Relaxed structures from a DFT study of these cases:
- an O vacancy with added 2 H near the interface of amorphous HfO2 on amorphous In3GaZn2O8
- an O vacancy near the interface of amorphous HfO2 on amorphous In3GaZn2O8

They can include metastable forms and reference structures, such as a clean host or a free molecule. Learned potentials proposed many of the starting structures, and made any amorphous part.

A periodic cell (Ga10H2Hf40In30O159Zn20), relaxed in r2SCAN:
261
Lattice="11 0 0 0 11 0 0 0 26.6804" pbc="T T T"
O 5.165 3.342 0.033
O 4.314 5.842 0.335
In 1.733 9.169 0.295
H 2.106 1.437 0.43
H 4.406 0.319 0.583
Ga 0.788 4.174 0.725
O 3.626 8.439 0.676
O 10.364 5.468 0.883
In 9.593 1.892 0.982
Zn 4.739 1.823 1.108
O 0.317 7.788 1.142
O 6.734 9.892 1.258
O 7.029 5.425 1.387
Zn 6.865 7.479 1.566
In 9.798 9.377 1.824
O 1.908 5.165 1.933
O 0.795 10.244 1.874
O 0.434 2.845 2.024
Zn 5.706 4.127 1.974
Zn 7.168 0.56 2.097
In 3.65 6.59 2.112
In 4.816 9.623 2.136
In 1.727 1.139 2.203
O 8.688 7.598 2.26
O 9.152 0.305 2.419
O 6.261 2.278 2.43
In 8.812 5.267 2.408
Ga 0.707 6.502 2.462
O 3.48 2.278 2.598
O 8.973 3.179 2.792
O 5.324 7.689 2.835
O 3.116 10.538 3.025
O 2.1 7.465 3.226
O 4.631 5.065 3.337
Zn 3.006 3.96 3.372
O 5.764 10.83 3.639
O 10.502 5.86 3.674
In 1.566 9.35 3.798
Zn 4.264 1.017 3.914
Zn 7.498 2.467 3.938
In 10.909 3.536 4.024
O 10.37 9.19 3.966
O 0.654 1.312 4.228
O 7.86 5.648 4.298
In 9.875 0.205 4.503
In 9.112 7.488 4.53
In 5.727 6.546 4.671
O 1.803 4.033 4.831
O 7.96 0.752 4.95
O 7.164 8.109 4.992
In 6.593 9.989 5.373
O 3.439 1.394 5.564
O 6.982 3.121 5.699
O 9.741 3.673 5.695
O 3.777 6.916 5.68
O 1.845 9.315 5.843
Ga 8.035 4.669 5.891
In 1.487 1.195 6.25
In 2.565 5.29 6.303
O 6.238 5.501 6.393
O 4.71 9.732 6.4
O 10.627 0.085 6.502
O 9.833 7.92 6.474
Ga 3.348 8.465 6.584
Zn 5.44 3.596 6.908
Zn 0.221 9.177 6.932
Ga 4.203 0.431 6.955
In 7.602 1.473 6.963
O 7.473 10.397 7.23
O 5.536 1.577 7.436
O 8.74 5.312 7.506
O 0.955 5.564 7.521
O 3.766 4.226 7.558
In 10.532 4.002 7.701
O 2.673 0.329 7.942
O 0.814 2.287 7.938
Ga 9.105 7.072 7.897
O 9.047 2.341 8.113
Zn 6.351 6.069 8.19
O 2.863 8.077 8.326
In 10.278 0.586 8.564
O 7.509 7.584 8.746
O 6.3 4.08 8.829
O 0.446 9.754 8.828
Zn 1.431 6.749 9.008
In 6.994 9.694 9.1
O 10.357 7.045 9.27
Zn 5.398 1.321 9.444
Zn 2.111 1.945 9.359
In 2.581 9.805 9.523
In 4.295 4.464 9.6
O 4.939 10.388 9.606
O 7.26 1.217 9.734
O 9.023 10.043 9.749
In 7.989 3.37 9.775
O 10.03 4.252 9.82
O 5.267 6.43 9.838
O 3.962 2.442 9.903
Ga 10.47 8.805 10.248
O 2.632 5.669 10.256
O 10.419 1.21 10.521
O 1.292 8.036 10.7
O 2.289 0.456 10.755
Ga 9.787 5.922 10.778
In 7.004 7.078 10.998
In 3.762 7.219 11.088
O 1.644 2.974 11.202
O 7.992 5.269 11.175
O 6.615 9.099 11.174
In 8.516 0.575 11.26
O 9.149 7.67 11.347
In 10.597 3.044 11.592
O 3.507 9.16 11.624
Ga 5.119 10.136 11.569
O 8.489 2.701 11.788
Zn 0.741 0.39 11.851
In 3.544 1.923 11.94
O 4.053 4.085 12.088
In 2.023 4.804 12.117
O 10.791 9.702 12.087
O 5.417 0.894 12.242
O 10.863 5.262 12.185
O 5.386 6.774 12.544
In 1.348 8.365 12.783
Zn 8.059 4.233 12.909
O 8.061 10.701 13.048
In 9.132 8.804 13.116
O 10.815 1.521 13.158
O 2.573 6.602 13.207
Ga 4.988 5.109 13.259
O 2.608 1.002 13.583
O 5.202 9.853 13.673
O 6.402 4.101 13.796
O 10.717 7.527 13.891
O 1.229 3.942 13.97
Zn 5.872 8.05 13.984
O 7.725 7.711 14.089
Hf 6.366 0.412 14.213
Zn 3.381 10.369 14.331
O 9.205 4.619 14.417
Hf 10.987 5.613 14.383
Zn 9.78 0.724 14.667
Hf 1.184 2.043 14.691
O 2.238 8.776 14.689
O 4.324 5.294 15
O 5.214 1.927 15.094
Hf 3.155 6.991 15.337
O 8.094 0.42 15.404
O 0.484 10.953 15.378
Zn 8.301 6.711 15.57
O 10.428 2.425 15.666
O 4.912 7.976 15.68
Hf 5.831 3.89 15.765
O 1.504 5.93 15.84
O 2.473 2.374 16.226
O 5.863 10.745 16.164
O 10.018 5.96 16.269
O 3.119 10.717 16.287
O 7.501 2.801 16.373
Hf 9.266 3.873 16.423
O 6.966 5.443 16.385
Hf 1.363 9.742 16.65
Hf 4.356 1.186 16.838
O 7.674 7.936 17.063
Hf 5.848 8.936 17.202
Hf 7.829 0.913 17.318
O 4.668 3.405 17.346
O 2.544 7.831 17.301
O 10.827 8.287 17.376
O 0.169 4.106 17.584
Hf 0.668 6.418 17.662
O 9.527 10.667 17.67
Hf 2.049 3.306 17.912
O 8.645 4.633 18.218
O 5.973 1.268 18.288
O 9.268 2.061 18.255
Hf 9.073 8.793 18.35
Hf 7.093 6.008 18.353
O 5.327 7.372 18.411
O 4.53 9.905 18.516
O 7.272 10.033 18.522
O 1.324 10.656 18.471
O 3.386 1.86 18.669
O 2.226 5.179 18.712
O 0.915 2.127 19.121
Hf 10.523 0.544 19.238
Hf 3.597 8.145 19.28
Hf 5.263 2.97 19.41
Hf 10.083 3.655 19.419
O 6.007 4.792 19.366
O 10.699 5.853 19.493
O 8.375 7.158 19.491
O 1.485 7.698 19.711
O 10.035 9.459 20.032
Hf 2.549 0.634 20.085
Hf 5.997 10.739 20.052
O 6.841 2.343 20.485
Hf 1.56 5.767 20.62
O 4.551 1.028 20.718
O 9.851 1.918 20.714
O 8.739 4.445 20.731
O 3.653 6.637 20.656
O 2.781 9.656 20.699
O 5.216 9.075 20.886
O 0.693 0.152 21.001
O 0.51 3.998 21.02
O 4.291 3.649 21.098
Hf 9.345 6.295 21.126
Hf 0.761 9.051 21.196
O 7.439 10.676 21.406
O 2.328 1.903 21.71
O 0.15 6.952 21.881
Hf 7.54 3.37 21.972
Hf 0.346 2.139 22.082
Hf 4.451 5.448 22.143
O 8.125 7.604 22.067
O 6.463 5.084 22.342
O 2.323 5.573 22.496
Hf 4.035 9.003 22.513
Hf 4.166 2.164 22.625
Hf 8.35 9.524 22.646
O 2.069 8.492 22.8
O 10.356 9.409 22.843
O 4.15 10.997 23.041
O 8.883 5.341 23.064
O 5.041 7.247 23.113
O 6.211 2.236 23.261
O 8.922 2.539 23.287
O 4.105 4.029 23.602
O 0.506 0.778 23.693
Hf 7.233 6.564 23.689
O 0.456 3.275 23.799
Hf 1.411 6.81 23.783
O 7.284 8.65 24.158
O 8.659 10.84 24.332
Hf 9.741 4.149 24.499
O 3.228 1.863 24.592
Hf 7.551 1.634 24.72
O 4.084 9.058 24.659
Hf 10.73 10.266 24.743
O 10.99 5.822 24.864
Hf 3.985 0.02 25.036
O 5.773 5.7 24.968
O 2.924 6.33 24.965
O 6.032 0.172 25.194
O 0.535 8.329 25.218
Hf 1.178 1.914 25.32
O 8.012 3.479 25.445
O 8.425 6.285 25.432
O 1.991 10.637 25.506
Hf 3.866 4.379 25.576
Hf 4.641 7.356 25.608
Hf 7.351 9.772 25.972
O 10.751 0.642 26.236
O 10.585 3.174 26.215
O 2.088 3.727 26.159
Zn 6.968 4.857 26.25
Hf 10.105 7.047 26.217
O 6.333 8.025 26.435
O 9.302 9.085 26.372
O 7.932 0.996 26.672

A periodic cell (Ga10H2Hf40In30O159Zn20), relaxed in r2SCAN:
261
Lattice="11 0 0 0 11 0 0 0 26.6804" pbc="T T T"
O 4.304 5.753 0.339
In 1.735 9.161 0.308
H 2.084 1.419 0.367
H 4.406 0.432 0.468
Zn 5.856 1.41 0.584
Ga 0.758 4.172 0.745
O 3.597 8.361 0.683
O 10.332 5.459 0.887
In 9.56 1.859 0.992
O 0.308 7.776 1.165
O 6.6 10.173 1.204
O 6.927 5.24 1.452
Zn 6.818 7.267 1.551
In 9.858 9.334 1.841
O 0.842 10.259 1.887
O 0.42 2.815 2.008
Zn 5.415 3.829 1.989
O 1.862 5.146 2.003
In 1.857 1.189 2.143
In 3.638 6.521 2.113
In 4.808 9.559 2.111
O 8.633 7.581 2.269
O 9.185 0.248 2.419
In 8.775 5.243 2.383
O 6.222 2.046 2.539
Ga 0.709 6.524 2.511
O 3.504 2.423 2.581
Zn 7.255 0.246 2.715
O 8.978 3.157 2.772
O 5.324 7.628 2.828
O 3.179 10.579 2.962
O 2.127 7.479 3.236
O 4.58 5.016 3.383
Zn 2.926 3.941 3.515
Zn 4.445 1.145 3.719
O 10.488 5.838 3.682
In 1.656 9.391 3.814
O 5.731 10.607 3.792
Zn 7.532 2.528 3.912
In 10.882 3.506 4
O 10.423 9.152 3.967
O 0.684 1.322 4.197
O 7.856 5.598 4.282
In 9.958 0.17 4.529
In 9.123 7.453 4.534
In 5.72 6.456 4.657
O 7.994 0.669 4.878
O 1.748 3.874 5.011
O 7.167 7.99 5.072
O 3.522 1.346 5.42
In 6.592 9.846 5.521
O 7 3.071 5.673
O 9.73 3.655 5.692
O 3.805 6.841 5.77
Ga 8.03 4.643 5.881
O 1.9 9.182 5.867
In 1.564 1.466 6.175
In 2.578 5.238 6.386
O 6.223 5.408 6.386
O 10.742 0.141 6.501
O 9.841 7.977 6.461
O 4.728 9.671 6.54
Ga 3.385 8.39 6.664
Ga 4.208 0.429 6.854
In 7.642 1.442 6.906
Zn 5.449 3.537 6.922
Zn 0.261 9.216 6.916
O 7.565 10.383 7.26
O 5.574 1.517 7.407
O 8.73 5.364 7.466
O 0.935 5.602 7.521
O 3.758 4.117 7.6
In 10.499 4.037 7.704
O 2.684 0.446 7.859
O 0.83 2.377 7.931
Ga 9.089 7.136 7.874
O 9.045 2.32 8.105
Zn 6.453 6.023 8.162
O 2.961 8.078 8.476
In 10.344 0.604 8.554
O 7.499 7.621 8.722
O 6.338 4.021 8.816
O 0.507 9.748 8.834
Zn 1.345 6.719 9.05
In 7.033 9.735 9.147
O 10.314 7.058 9.258
Zn 5.41 1.297 9.415
Zn 2.116 2.064 9.364
In 2.619 9.974 9.432
In 4.359 4.433 9.634
O 4.897 10.383 9.622
O 7.266 1.134 9.763
In 8.004 3.319 9.793
O 10.009 4.261 9.813
O 5.337 6.381 9.765
O 9.082 10.045 9.758
O 3.999 2.424 9.919
O 2.676 5.662 10.203
Ga 10.495 8.797 10.266
O 10.45 1.248 10.506
In 3.755 7.388 10.629
O 2.28 0.524 10.736
O 1.229 7.905 10.736
Ga 9.761 5.932 10.782
In 6.982 7.079 11.043
O 1.658 3.029 11.176
O 7.971 5.268 11.175
O 6.57 9.097 11.159
In 8.583 0.569 11.283
O 9.126 7.676 11.351
In 10.62 3.073 11.624
O 3.444 9.15 11.597
Ga 5.078 10.132 11.595
O 8.504 2.697 11.797
Zn 0.753 0.39 11.855
In 3.548 1.946 11.954
O 4.061 4.096 12.071
In 2.046 4.866 12.082
O 10.816 9.697 12.076
O 10.862 5.271 12.164
O 5.404 0.893 12.253
O 5.259 6.826 12.466
In 1.376 8.351 12.783
Zn 8.094 4.252 12.919
O 8.056 10.675 13.042
In 9.134 8.792 13.129
O 10.8 1.506 13.152
Ga 4.991 5.161 13.214
O 2.272 6.496 13.428
O 2.594 0.989 13.567
O 5.175 9.845 13.655
O 6.411 4.161 13.764
O 1.22 3.906 13.928
O 10.695 7.571 13.927
O 7.679 7.67 14.031
Zn 5.818 8.026 13.957
Hf 6.358 0.404 14.203
O 9.268 4.644 14.397
Hf 0.08 5.656 14.378
Zn 3.372 10.371 14.352
Zn 9.781 0.717 14.687
Hf 1.18 2.046 14.682
O 2.249 8.776 14.708
O 4.335 5.314 14.968
O 5.229 1.942 15.068
O 8.081 0.428 15.398
Hf 3.129 6.968 15.372
O 0.479 10.943 15.379
Zn 8.316 6.723 15.536
O 10.43 2.419 15.671
Hf 5.842 3.914 15.73
O 4.897 7.976 15.678
O 1.537 5.845 15.936
O 5.837 10.746 16.144
O 2.477 2.393 16.21
O 7.516 2.825 16.346
O 10.043 5.988 16.255
O 3.112 10.74 16.3
Hf 9.286 3.899 16.393
O 6.973 5.462 16.366
Hf 1.364 9.743 16.652
Hf 4.353 1.22 16.815
O 7.67 7.953 17.041
Hf 5.835 8.938 17.19
Hf 7.823 0.94 17.31
O 4.683 3.422 17.32
O 2.528 7.835 17.32
O 10.822 8.304 17.385
O 0.149 4.11 17.592
Hf 0.654 6.435 17.686
O 9.514 10.681 17.663
Hf 2.03 3.323 17.898
O 8.646 4.649 18.195
O 5.958 1.28 18.265
O 9.256 2.07 18.253
Hf 7.094 6.014 18.336
Hf 9.059 8.809 18.342
O 5.323 7.376 18.41
O 4.529 9.9 18.532
O 7.261 10.047 18.522
O 1.319 10.665 18.475
O 3.38 1.888 18.662
O 2.217 5.168 18.744
O 0.909 2.136 19.115
Hf 10.515 0.553 19.23
Hf 3.6 8.147 19.301
Hf 5.251 2.981 19.392
Hf 10.069 3.665 19.409
O 6.012 4.795 19.355
O 10.694 5.863 19.503
O 8.364 7.173 19.483
O 1.486 7.701 19.729
O 10.035 9.463 20.027
Hf 2.537 0.648 20.075
Hf 5.984 10.737 20.052
O 6.841 2.338 20.445
Hf 1.553 5.766 20.635
O 4.538 1.029 20.714
O 9.835 1.926 20.694
O 8.721 4.475 20.711
O 3.652 6.631 20.67
O 2.769 9.67 20.714
O 5.2 9.076 20.908
O 0.679 0.165 21.001
O 0.483 4.003 21.03
O 4.307 3.651 21.108
Hf 9.338 6.318 21.124
Hf 0.755 9.06 21.2
O 7.414 10.671 21.435
O 2.314 1.916 21.707
Hf 7.53 3.38 21.922
O 0.145 6.964 21.891
Hf 0.317 2.145 22.075
O 8.099 7.609 22.077
Hf 4.445 5.449 22.162
O 6.46 5.087 22.352
O 2.315 5.567 22.511
Hf 4.027 9.021 22.542
Hf 4.145 2.159 22.622
Hf 8.325 9.512 22.668
O 2.062 8.502 22.825
O 10.337 9.414 22.849
O 4.132 0.011 23.066
O 8.901 5.369 23.052
O 6.214 2.228 23.203
O 8.954 2.535 23.207
O 5.009 7.243 23.153
O 4.113 4.024 23.622
O 0.488 0.787 23.695
Hf 7.24 6.54 23.714
O 0.457 3.284 23.796
Hf 1.412 6.809 23.797
O 7.253 8.633 24.193
O 8.649 10.821 24.357
Hf 9.744 4.17 24.478
Hf 7.581 1.642 24.6
O 3.207 1.887 24.614
O 4.106 9.07 24.701
Hf 10.743 10.261 24.742
O 10.987 5.824 24.878
O 5.792 5.706 25
O 2.916 6.319 24.985
Hf 3.945 0.037 25.08
O 6.037 0.201 25.165
O 0.514 8.324 25.241
Hf 1.137 1.934 25.322
O 7.973 3.52 25.291
O 8.418 6.295 25.446
O 1.947 10.613 25.484
Hf 3.875 4.286 25.606
Hf 4.624 7.32 25.602
Hf 7.324 9.758 25.985
O 10.696 0.643 26.234
O 10.542 3.177 26.21
O 2.062 3.737 26.18
Hf 10.086 7.038 26.228
Zn 6.866 4.702 26.302
O 9.261 9.086 26.416
O 6.289 8.062 26.536
O 7.818 1.189 26.632
O 5.274 3.24 26.665

A periodic cell (Ga10H2Hf40In30O159Zn20), relaxed in r2SCAN:
261
Lattice="11 0 0 0 11 0 0 0 26.6804" pbc="T T T"
O 7.925 1.03 0.018
O 5.025 3.282 0.085
O 4.298 5.843 0.332
In 1.739 9.188 0.315
H 4.376 0.254 0.505
H 2.244 1.469 0.467
Ga 0.776 4.162 0.718
O 3.624 8.429 0.688
Zn 4.048 1.825 0.795
O 10.359 5.47 0.891
In 9.619 1.86 0.999
O 0.314 7.797 1.146
O 6.678 9.938 1.239
O 6.969 5.353 1.428
Zn 6.844 7.443 1.59
In 9.793 9.379 1.847
O 0.792 10.249 1.893
Zn 7.099 0.631 2.039
O 0.441 2.806 2.002
Zn 5.651 3.956 1.96
O 1.886 5.137 1.951
In 3.659 6.561 2.12
In 4.804 9.621 2.181
In 1.699 1.103 2.35
O 8.673 7.587 2.267
O 9.127 0.295 2.446
In 8.785 5.255 2.406
Ga 0.697 6.497 2.45
O 3.41 2.321 2.588
O 6.166 2.223 2.697
O 8.984 3.172 2.799
O 5.319 7.671 2.854
O 3.112 10.54 3.055
O 2.106 7.43 3.228
O 4.616 5.034 3.339
Zn 2.967 3.987 3.414
O 10.502 5.844 3.67
O 5.782 10.749 3.686
Zn 4.532 1.234 3.804
In 1.62 9.305 3.857
Zn 7.574 2.433 4.006
In 10.882 3.551 4.013
O 10.409 9.167 3.979
O 0.61 1.354 4.252
O 7.867 5.628 4.303
In 9.888 0.166 4.545
In 9.121 7.468 4.544
In 5.732 6.501 4.668
O 1.786 3.931 4.91
O 7.993 0.72 5.013
O 7.172 8.059 5.029
O 3.495 1.382 5.432
In 6.614 9.947 5.405
O 9.749 3.698 5.71
O 3.804 6.856 5.749
O 7.02 3.087 5.757
Ga 8.034 4.656 5.901
O 1.881 9.149 5.902
In 1.541 1.398 6.21
In 2.576 5.243 6.343
O 6.229 5.452 6.387
O 4.728 9.688 6.445
O 10.731 0.114 6.516
O 9.835 7.96 6.476
Ga 3.406 8.398 6.665
Ga 4.203 0.422 6.839
Zn 5.446 3.558 6.913
Zn 0.247 9.196 6.946
In 7.611 1.44 7.022
O 7.496 10.362 7.255
O 5.531 1.531 7.42
O 8.72 5.354 7.505
O 0.948 5.597 7.512
O 3.76 4.148 7.583
In 10.509 4.04 7.718
O 2.681 0.409 7.85
O 0.838 2.368 7.94
Ga 9.087 7.123 7.892
O 9.071 2.335 8.136
Zn 6.441 6.027 8.172
O 2.982 8.079 8.478
In 10.341 0.601 8.566
O 6.328 4.03 8.822
O 7.504 7.603 8.752
O 0.504 9.747 8.854
Zn 1.354 6.716 9.042
In 7.013 9.706 9.131
O 10.326 7.06 9.265
Zn 5.386 1.293 9.42
Zn 2.103 2.065 9.383
In 2.615 9.964 9.445
In 4.346 4.437 9.621
O 4.886 10.378 9.624
O 7.256 1.161 9.721
O 9.067 10.045 9.749
In 8.006 3.354 9.795
O 10.025 4.272 9.829
O 5.33 6.383 9.777
O 3.983 2.432 9.921
O 2.668 5.658 10.208
Ga 10.492 8.801 10.273
O 10.442 1.241 10.519
In 3.748 7.386 10.641
O 2.277 0.523 10.741
O 1.24 7.908 10.738
Ga 9.772 5.941 10.793
In 6.983 7.079 11.046
O 1.649 3.026 11.188
O 7.98 5.274 11.18
O 6.566 9.097 11.155
In 8.552 0.576 11.256
O 9.131 7.683 11.355
In 10.611 3.071 11.629
O 3.443 9.15 11.61
Ga 5.075 10.132 11.594
O 8.493 2.699 11.792
Zn 0.747 0.393 11.861
In 3.547 1.95 11.959
O 4.053 4.095 12.081
In 2.042 4.864 12.088
O 10.819 9.696 12.079
O 5.406 0.896 12.241
O 10.863 5.276 12.179
O 5.257 6.825 12.47
In 1.375 8.351 12.787
Zn 8.095 4.254 12.921
O 8.049 10.685 13.025
In 9.134 8.805 13.131
O 10.801 1.516 13.159
Ga 4.988 5.16 13.216
O 2.274 6.497 13.433
O 2.593 0.994 13.572
O 5.175 9.852 13.654
O 6.41 4.159 13.757
O 1.218 3.911 13.94
O 10.693 7.575 13.934
Zn 5.817 8.03 13.95
O 7.679 7.679 14.029
Hf 6.361 0.407 14.196
Zn 3.371 10.373 14.35
O 9.264 4.648 14.402
Hf 0.078 5.659 14.384
Zn 9.779 0.727 14.681
Hf 1.18 2.05 14.689
O 2.247 8.777 14.711
O 4.339 5.312 14.973
O 5.226 1.942 15.06
O 8.086 0.407 15.39
Hf 3.129 6.964 15.37
O 0.476 10.948 15.372
Zn 8.317 6.722 15.526
O 10.426 2.42 15.68
Hf 5.848 3.906 15.724
O 4.895 7.979 15.667
O 1.533 5.848 15.943
O 5.841 10.751 16.14
O 2.477 2.405 16.215
O 7.522 2.809 16.337
O 10.039 5.985 16.265
O 3.104 10.75 16.294
Hf 9.28 3.903 16.398
O 6.99 5.447 16.36
Hf 1.357 9.747 16.643
Hf 4.357 1.219 16.814
O 7.671 7.943 17.036
Hf 5.837 8.937 17.177
Hf 7.827 0.927 17.302
O 4.706 3.412 17.318
O 2.531 7.837 17.316
O 10.821 8.301 17.379
O 0.137 4.101 17.603
Hf 0.647 6.433 17.692
O 9.522 10.673 17.658
Hf 2.016 3.317 17.906
O 8.634 4.631 18.208
O 5.97 1.276 18.268
O 9.244 2.051 18.28
Hf 7.091 6.011 18.331
Hf 9.058 8.802 18.335
O 5.319 7.372 18.391
O 4.526 9.902 18.505
O 7.264 10.041 18.504
O 1.314 10.662 18.469
O 3.379 1.887 18.654
O 2.214 5.165 18.742
O 0.902 2.124 19.125
Hf 10.508 0.541 19.238
Hf 3.59 8.145 19.264
Hf 5.261 2.981 19.388
Hf 10.057 3.65 19.423
O 6.001 4.806 19.36
O 10.682 5.848 19.507
O 8.365 7.162 19.479
O 1.465 7.69 19.711
O 10.025 9.464 20.025
Hf 5.991 10.738 20.035
Hf 2.542 0.637 20.06
O 6.829 2.344 20.478
Hf 1.545 5.763 20.631
O 4.543 1.028 20.694
O 9.836 1.914 20.727
O 8.72 4.451 20.735
O 3.64 6.654 20.664
O 2.772 9.652 20.683
O 5.213 9.069 20.862
O 0.69 0.152 20.999
O 0.492 3.994 21.03
O 4.288 3.647 21.084
Hf 9.329 6.301 21.124
Hf 0.752 9.053 21.189
O 7.423 10.671 21.407
O 2.326 1.9 21.698
O 0.134 6.954 21.89
Hf 7.532 3.358 21.97
Hf 0.345 2.136 22.071
Hf 4.447 5.441 22.125
O 8.108 7.614 22.067
O 6.457 5.07 22.345
O 2.318 5.573 22.502
Hf 4.035 8.981 22.482
Hf 4.166 2.155 22.603
Hf 8.332 9.532 22.659
O 2.059 8.494 22.792
O 10.342 9.417 22.847
O 4.158 10.974 23.006
O 8.874 5.353 23.071
O 5.064 7.234 23.086
O 6.203 2.227 23.261
O 8.909 2.538 23.302
O 4.103 4.022 23.59
O 0.5 0.776 23.695
Hf 7.212 6.566 23.676
O 0.448 3.267 23.798
Hf 1.402 6.817 23.78
O 7.268 8.65 24.169
O 8.654 10.846 24.355
Hf 9.728 4.149 24.498
O 3.221 1.842 24.567
O 4.081 9.035 24.638
Hf 7.536 1.645 24.734
Hf 10.722 10.266 24.747
O 10.983 5.826 24.868
O 5.76 5.698 24.983
O 2.925 6.347 24.957
Hf 3.988 10.991 24.999
O 6.034 0.168 25.185
O 0.527 8.335 25.222
Hf 1.18 1.919 25.299
O 7.978 3.506 25.438
O 8.416 6.301 25.444
O 1.998 10.638 25.513
Hf 3.862 4.41 25.555
Hf 4.637 7.367 25.636
Hf 7.34 9.77 25.986
O 2.078 3.74 26.137
O 10.57 3.173 26.21
Hf 10.105 7.056 26.221
O 10.785 0.646 26.252
Zn 7.015 4.939 26.262
O 9.297 9.095 26.39
O 6.342 8.009 26.462
